Relaxed crystal structures

In2GaAlN4 (I-4), relaxed in r2SCAN:
{"group": "I-4", "cell": {"a": 4.739, "c": 9.27}, "sites": [["In", "2a", 0, 0, 0], ["In", "2c", 0, 0.5, 0.25], ["Al", "2b", 0, 0, 0.5], ["Ga", "2d", 0, 0.5, 0.75], ["N", "8g", 0.2078, 0.2445, 0.6223]]}

Tl2InAlP4 (I-4), relaxed in r2SCAN:
{"group": "I-4", "cell": {"a": 5.86, "c": 11.689}, "sites": [["Tl", "2a", 0, 0, 0], ["Tl", "2c", 0, 0.5, 0.25], ["Al", "2b", 0, 0, 0.5], ["In", "2d", 0, 0.5, 0.75], ["P", "8g", 0.2282, 0.2363, 0.6195]]}

TlGa2AlAs4 (I-4), relaxed in r2SCAN:
{"group": "I-4", "cell": {"a": 5.814, "c": 11.579}, "sites": [["Ga", "2a", 0, 0, 0], ["Ga", "2c", 0, 0.5, 0.25], ["Al", "2b", 0, 0, 0.5], ["Tl", "2d", 0, 0.5, 0.75], ["As", "8g", 0.2668, 0.2331, 0.6182]]}

CdInAlSnN4 (I-4), relaxed in r2SCAN:
{"group": "I-4", "cell": {"a": 4.866, "c": 9.502}, "sites": [["In", "2a", 0, 0, 0], ["Cd", "2c", 0, 0.5, 0.25], ["Al", "2b", 0, 0, 0.5], ["Sn", "2d", 0, 0.5, 0.75], ["N", "8g", 0.2093, 0.2432, 0.6142]]}

CdInAlSnN4 (I-4), relaxed in r2SCAN:
{"group": "I-4", "cell": {"a": 4.909, "c": 9.317}, "sites": [["Cd", "2a", 0, 0, 0], ["In", "2c", 0, 0.5, 0.25], ["Al", "2b", 0, 0, 0.5], ["Sn", "2d", 0, 0.5, 0.75], ["N", "8g", 0.2095, 0.2264, 0.6215]]}

AgCd2AlO4 (I-4), relaxed in r2SCAN:
{"group": "I-4", "cell": {"a": 4.794, "c": 10.01}, "sites": [["Cd", "2a", 0, 0, 0], ["Cd", "2c", 0, 0.5, 0.25], ["Al", "2b", 0, 0, 0.5], ["Ag", "2d", 0, 0.5, 0.75], ["O", "8g", 0.2279, 0.1978, 0.6023]]}

CuAlSnGeN4 (I-4), relaxed in r2SCAN:
{"group": "I-4", "cell": {"a": 4.63, "c": 8.853}, "sites": [["Cu", "2a", 0, 0, 0], ["Sn", "2c", 0, 0.5, 0.25], ["Ge", "2b", 0, 0, 0.5], ["Al", "2d", 0, 0.5, 0.75], ["N", "8g", 0.2104, 0.244, 0.6253]]}

In2GaAlAs4 (I-4), relaxed in r2SCAN:
{"group": "I-4", "cell": {"a": 5.896, "c": 11.711}, "sites": [["In", "2a", 0, 0, 0], ["In", "2c", 0, 0.5, 0.25], ["Al", "2b", 0, 0, 0.5], ["Ga", "2d", 0, 0.5, 0.75], ["As", "8g", 0.2243, 0.2503, 0.6249]]}

In2GaAlAs4 (P2221), relaxed in r2SCAN:
{"group": "P222_1", "cell": {"a": 5.895, "b": 11.718, "c": 5.894}, "sites": [["In", "2c", 0, 0.125, 0.25], ["In", "2d", 0.5, 0.3748, 0.25], ["Ga", "2c", 0, 0.6247, 0.25], ["Al", "2d", 0.5, 0.8749, 0.25], ["As", "2a", 0.7234, 0, 0], ["As", "2b", 0.7748, 0.5, 0], ["As", "4e", 0.25, 0.2499, 0.974]]}

In2GaAlAs4 (Pc), relaxed in r2SCAN:
{"group": "Pc", "cell": {"a": 6.831, "b": 7.175, "c": 10.754, "beta": 129.41}, "sites": [["In", "2a", 0, 0.1631, 0], ["In", "2a", 0.2521, 0.3363, 0.752], ["Ga", "2a", 0.5012, 0.1704, 0.5017], ["Al", "2a", 0.7496, 0.3291, 0.2502], ["As", "2a", 0.1231, 0.3214, 0.2628], ["As", "2a", 0.3998, 0.155, 0.0127], ["As", "2a", 0.6263, 0.3452, 0.7391], ["As", "2a", 0.8498, 0.1791, 0.4893]]}
